Relaxed structures from a DFT study of Al(CH2CHCH2)(N(CH3)2) adsorbed on Al/Co-terminated CoAl(110)

They can include metastable forms and reference structures, such as a clean host or a free molecule. Learned potentials proposed many of the starting structures, and made any amorphous part.

A slab (Al33C5Co32H11N), relaxed in rev-vdW-DF2 with the first 32 atoms held:
82
Lattice="9.8332 0 0 -3.2777 9.2708 0 0 0 25" pbc="T T F"
Al 0 0 6
Co 2.458 0 6
Al 4.917 0 6
Co 7.375 0 6
Co -0.819 2.318 6
Al 1.639 2.318 6
Co 4.097 2.318 6
Al 6.555 2.318 6
Al -1.639 4.635 6
Co 0.819 4.635 6
Al 3.278 4.635 6
Co 5.736 4.635 6
Co -2.458 6.953 6
Al 0 6.953 6
Co 2.458 6.953 6
Al 4.917 6.953 6
Co 0.819 1.159 8.007
Al 3.278 1.159 8.007
Co 5.736 1.159 8.007
Al 8.194 1.159 8.007
Al 0 3.477 8.007
Co 2.458 3.477 8.007
Al 4.917 3.477 8.007
Co 7.375 3.477 8.007
Co -0.819 5.794 8.007
Al 1.639 5.794 8.007
Co 4.097 5.794 8.007
Al 6.555 5.794 8.007
Al -1.639 8.112 8.007
Co 0.819 8.112 8.007
Al 3.278 8.112 8.007
Co 5.736 8.112 8.007
Co 2.466 0.014 9.975
Al 4.926 0.011 10.004
Al 9.824 0.009 10.012
Co -0.812 2.309 10.007
Co 4.087 2.318 9.996
Al 6.54 2.328 10.017
Co 0.805 4.636 10.014
Al 3.283 4.634 10.008
Co 5.738 4.639 9.984
Al 0.01 6.932 10.034
Co 7.37 6.933 9.987
Co 2.46 6.962 9.988
Al 4.911 6.96 10.039
Co 4.103 9.268 10.011
Al 1.632 2.308 10.054
Al -1.634 4.64 10.056
Co 5.716 1.149 11.945
Co 2.463 3.506 11.946
Co 7.356 3.481 11.95
Co 4.088 5.774 11.944
Al -1.627 8.106 11.864
Co 0.834 8.126 11.966
Co 5.783 8.159 12.037
Co 0.776 1.083 12.131
Al 3.26 1.153 12.12
Al 8.126 1.211 12.07
Al -0.006 3.463 12.064
Al 4.912 3.467 12.146
Al 1.672 5.823 12.067
Al 6.52 5.787 12.067
Al 3.27 8.102 12.132
Co -0.825 5.812 12.22
C 9.509 0.263 13.686
H 6.022 8.406 13.824
Al -0.186 7.628 13.967
C 1.005 0.669 14.151
H 8.686 0.818 14.187
N -0.63 5.82 14.383
H 1.013 1.674 14.592
H 1.38 5.11 14.581
H 7.151 6.275 14.732
H 0.123 3.877 14.857
H 7.573 4.551 14.892
C -1.364 8.984 14.915
C 0.377 4.946 15.005
C -1.906 5.58 15.082
H 2.663 0.326 15.452
H -1.962 8.48 15.698
H 0.423 5.132 16.095
H -1.782 5.715 16.174

A slab (Al33C5Co32H11N), relaxed in rev-vdW-DF2 with the first 32 atoms held:
82
Lattice="9.8332 0 0 -3.2777 9.2708 0 0 0 25" pbc="T T F"
Al 0 0 6
Co 2.458 0 6
Al 4.917 0 6
Co 7.375 0 6
Co -0.819 2.318 6
Al 1.639 2.318 6
Co 4.097 2.318 6
Al 6.555 2.318 6
Al -1.639 4.635 6
Co 0.819 4.635 6
Al 3.278 4.635 6
Co 5.736 4.635 6
Co -2.458 6.953 6
Al 0 6.953 6
Co 2.458 6.953 6
Al 4.917 6.953 6
Co 0.819 1.159 8.007
Al 3.278 1.159 8.007
Co 5.736 1.159 8.007
Al 8.194 1.159 8.007
Al 0 3.477 8.007
Co 2.458 3.477 8.007
Al 4.917 3.477 8.007
Co 7.375 3.477 8.007
Co -0.819 5.794 8.007
Al 1.639 5.794 8.007
Co 4.097 5.794 8.007
Al 6.555 5.794 8.007
Al -1.639 8.112 8.007
Co 0.819 8.112 8.007
Al 3.278 8.112 8.007
Co 5.736 8.112 8.007
Al 0.009 0.012 9.998
Co 2.445 0.003 10.016
Al 4.909 0.005 10.001
Co -0.808 2.317 10
Co 4.089 2.333 10.007
Al 6.571 2.3 10.014
Al -1.634 4.633 9.995
Co 0.838 4.626 9.999
Al 3.278 4.642 10.033
Co 5.719 4.629 9.997
Co 2.465 6.95 10.001
Al 4.9 6.928 10.037
Co -2.465 6.973 9.997
Al -0.02 6.966 10.019
Co 4.102 9.257 9.987
Al 1.65 2.327 10.055
Co 0.81 1.121 11.944
Co 5.713 1.129 11.928
Co 7.42 3.472 11.928
Co -0.842 5.777 11.919
Co 5.731 8.129 11.911
Co 0.798 8.155 11.933
Al 6.577 5.778 12.009
Al 1.551 5.875 12.028
Al 8.165 1.137 12.147
Al 3.265 1.173 12.116
Al 5.015 3.424 12.054
Al 0.021 3.47 12.126
Co 2.503 3.586 12.07
Al 3.276 8.117 12.109
Co 4.065 5.724 12.165
Al -1.643 8.062 12.53
C 3.696 4.411 13.717
H 2.667 3.866 13.811
Al 5.868 7.586 14.08
H 4.461 3.776 14.211
C 3.684 5.773 14.226
H 2.693 6.2 14.426
N -2.118 7.987 14.597
H 0.836 0.816 14.684
H -1.53 5.965 14.866
C 4.761 6.298 15.147
C 1.358 0.025 15.251
H 2.432 0.285 15.279
H 5.463 5.487 15.421
C -1.403 6.943 15.356
H -0.32 7.163 15.384
H 4.331 6.695 16.081
H 0.977 0.018 16.289
H -1.775 6.88 16.395

A slab (Al33C5Co32H11N), relaxed in rev-vdW-DF2 with the first 32 atoms held:
82
Lattice="9.8332 0 0 -3.2777 9.2708 0 0 0 25" pbc="T T F"
Al 0 0 6
Co 2.458 0 6
Al 4.917 0 6
Co 7.375 0 6
Co -0.819 2.318 6
Al 1.639 2.318 6
Co 4.097 2.318 6
Al 6.555 2.318 6
Al -1.639 4.635 6
Co 0.819 4.635 6
Al 3.278 4.635 6
Co 5.736 4.635 6
Co -2.458 6.953 6
Al 0 6.953 6
Co 2.458 6.953 6
Al 4.917 6.953 6
Co 0.819 1.159 8.007
Al 3.278 1.159 8.007
Co 5.736 1.159 8.007
Al 8.194 1.159 8.007
Al 0 3.477 8.007
Co 2.458 3.477 8.007
Al 4.917 3.477 8.007
Co 7.375 3.477 8.007
Co -0.819 5.794 8.007
Al 1.639 5.794 8.007
Co 4.097 5.794 8.007
Al 6.555 5.794 8.007
Al -1.639 8.112 8.007
Co 0.819 8.112 8.007
Al 3.278 8.112 8.007
Co 5.736 8.112 8.007
Al -0.001 0.003 9.995
Co 7.374 0.01 9.992
Co -0.823 2.326 10.008
Al 1.654 2.312 10.02
Co 4.108 2.317 9.995
Al 6.561 2.323 10.045
Co 0.801 4.644 10.015
Al 3.275 4.63 10.011
Co 5.738 4.624 10.004
Al 8.184 4.644 10.014
Co 2.452 6.945 9.996
Co -2.452 6.957 10.002
Al 4.9 6.962 10.015
Co -0.815 9.263 9.989
Al 1.646 9.265 10.008
Al -0.005 6.946 10.053
Co 5.735 1.133 11.945
Co 4.068 5.764 11.941
Co 0.85 8.127 11.944
Co 5.748 8.162 11.921
Co 0.823 1.14 11.958
Al 0.04 3.465 12.037
Co 2.476 3.47 11.972
Co 7.405 3.55 12.036
Al 6.468 5.867 12.024
Al 3.284 1.152 12.084
Al 8.201 1.174 12.124
Co -0.888 5.721 12.092
Al 1.632 5.788 12.126
Al -1.625 8.114 12.117
Al 3.301 8.098 12.131
Al 4.924 3.462 12.154
H 7.597 3.768 13.739
C -1.239 4.394 13.708
Al 1.339 2.328 13.991
C -1.52 5.793 14.002
H 7.27 6.046 14.261
C -0.169 3.664 14.527
H 3.282 0.266 14.668
H -0.824 6.316 14.667
H 0.404 4.431 15.078
H -0.698 3.032 15.267
N 2.126 1.814 15.541
C 3.131 0.772 15.635
H 4.115 1.175 15.954
H -0.441 9.268 16.372
C 1.911 2.435 16.836
H 1.151 3.224 16.788
H 2.845 2.89 17.225
H 1.579 1.691 17.587

A slab (Al33C5Co32H11N), relaxed in rev-vdW-DF2 with the first 32 atoms held:
82
Lattice="9.8332 0 0 -3.2777 9.2708 0 0 0 25" pbc="T T F"
Al 0 0 6
Co 2.458 0 6
Al 4.917 0 6
Co 7.375 0 6
Co -0.819 2.318 6
Al 1.639 2.318 6
Co 4.097 2.318 6
Al 6.555 2.318 6
Al -1.639 4.635 6
Co 0.819 4.635 6
Al 3.278 4.635 6
Co 5.736 4.635 6
Co -2.458 6.953 6
Al 0 6.953 6
Co 2.458 6.953 6
Al 4.917 6.953 6
Co 0.819 1.159 8.007
Al 3.278 1.159 8.007
Co 5.736 1.159 8.007
Al 8.194 1.159 8.007
Al 0 3.477 8.007
Co 2.458 3.477 8.007
Al 4.917 3.477 8.007
Co 7.375 3.477 8.007
Co -0.819 5.794 8.007
Al 1.639 5.794 8.007
Co 4.097 5.794 8.007
Al 6.555 5.794 8.007
Al -1.639 8.112 8.007
Co 0.819 8.112 8.007
Al 3.278 8.112 8.007
Co 5.736 8.112 8.007
Al 4.925 0.013 10.046
Co 7.36 0.011 10.001
Al 1.635 2.323 10.008
Co 4.116 2.307 10.012
Co 8.993 2.333 10.002
Co 0.809 4.639 10
Al 3.265 4.643 10.008
Co 5.753 4.613 10.001
Al 8.188 4.632 10.048
Co -2.451 6.949 9.99
Al -0.005 6.949 10.011
Al 4.921 6.948 10
Co 2.447 6.963 9.988
Al -3.265 9.267 10.004
Co -0.806 9.269 9.991
Al 6.555 2.312 10.071
Co 0.813 1.167 11.919
Co 2.439 3.492 11.939
Co -0.812 5.821 11.948
Co 4.104 5.796 11.915
Co 5.755 8.104 11.927
Al 8.251 1.107 12.036
Co 0.821 8.12 11.961
Al 3.224 1.186 12.075
Al -0.003 3.468 12.114
Al 4.864 3.526 12.055
Co 7.355 3.46 12.134
Al 6.544 5.822 12.068
Al 3.32 8.066 12.052
Co 5.753 1.163 12.207
Al 1.652 5.814 12.155
Al -1.626 8.139 12.154
Al 1.502 9.025 13.944
C 6.477 3.037 14.005
C 7.826 3.516 14.123
C 6.109 1.611 14.243
H 5.689 3.752 14.296
H 8.575 2.814 14.51
H 7.969 4.534 14.496
H 6.955 1.059 14.689
H 5.283 1.623 14.986
H 0.054 6.956 15.005
N 1.331 8.512 15.661
C 0.507 7.338 15.932
H 1.107 6.52 16.379
H -0.309 7.58 16.64
H 5.847 0.61 16.71
C 1.933 9.005 16.887
H 2.562 8.225 17.361
H 4.437 0.02 17.626

A slab (Al33C5Co32H11N), relaxed in rev-vdW-DF2 with the first 32 atoms held:
82
Lattice="9.8332 0 0 -3.2777 9.2708 0 0 0 25" pbc="T T F"
Al 0 0 6
Co 2.458 0 6
Al 4.917 0 6
Co 7.375 0 6
Co -0.819 2.318 6
Al 1.639 2.318 6
Co 4.097 2.318 6
Al 6.555 2.318 6
Al -1.639 4.635 6
Co 0.819 4.635 6
Al 3.278 4.635 6
Co 5.736 4.635 6
Co -2.458 6.953 6
Al 0 6.953 6
Co 2.458 6.953 6
Al 4.917 6.953 6
Co 0.819 1.159 8.007
Al 3.278 1.159 8.007
Co 5.736 1.159 8.007
Al 8.194 1.159 8.007
Al 0 3.477 8.007
Co 2.458 3.477 8.007
Al 4.917 3.477 8.007
Co 7.375 3.477 8.007
Co -0.819 5.794 8.007
Al 1.639 5.794 8.007
Co 4.097 5.794 8.007
Al 6.555 5.794 8.007
Al -1.639 8.112 8.007
Co 0.819 8.112 8.007
Al 3.278 8.112 8.007
Co 5.736 8.112 8.007
Al -0.001 0.005 10.024
Co 2.445 -0.001 10.002
Co -0.813 2.315 10
Co 4.082 2.323 9.989
Al 6.539 2.328 10.012
Co 0.829 4.622 9.989
Al 3.282 4.643 10.014
Co 5.724 4.648 10.004
Al 8.191 4.641 9.999
Al 0.015 6.939 10.015
Co 2.472 6.948 10.007
Co 7.367 6.968 10.001
Al 1.641 9.269 10.001
Co 4.111 9.262 9.996
Al 1.627 2.297 10.055
Al 4.923 6.963 10.057
Co 5.712 1.139 11.924
Co 7.368 3.521 11.928
Co -0.844 5.767 11.924
Co 0.858 8.122 11.931
Al 8.104 1.237 12.029
Co 2.465 3.49 11.962
Co 4.081 5.776 11.979
Co 0.764 1.076 12.124
Al 3.283 1.166 12.092
Al 4.908 3.439 12.142
Al 0.004 3.477 12.104
Al 1.598 5.775 12.14
Al 6.552 5.816 12.109
Al -1.543 8.065 12.058
Al 3.293 8.121 12.126
Co 5.772 8.212 12.056
C -2.881 9.037 13.683
H 5.927 8.474 13.781
C 0.346 1.133 14.175
H 4.008 5.719 14.156
H -2.112 8.426 14.2
Al 2.366 3.297 14.258
H 9.171 1.524 14.379
C 1.397 1.713 15.069
H 2.203 0.973 15.242
C 3.962 5.51 15.251
N 3.178 4.326 15.515
H 5.011 5.406 15.6
H 3.532 6.415 15.728
H 0.962 1.968 16.052
C 3.131 4.042 16.941
H 2.544 3.138 17.146
H 4.147 3.885 17.354
H 2.676 4.879 17.507
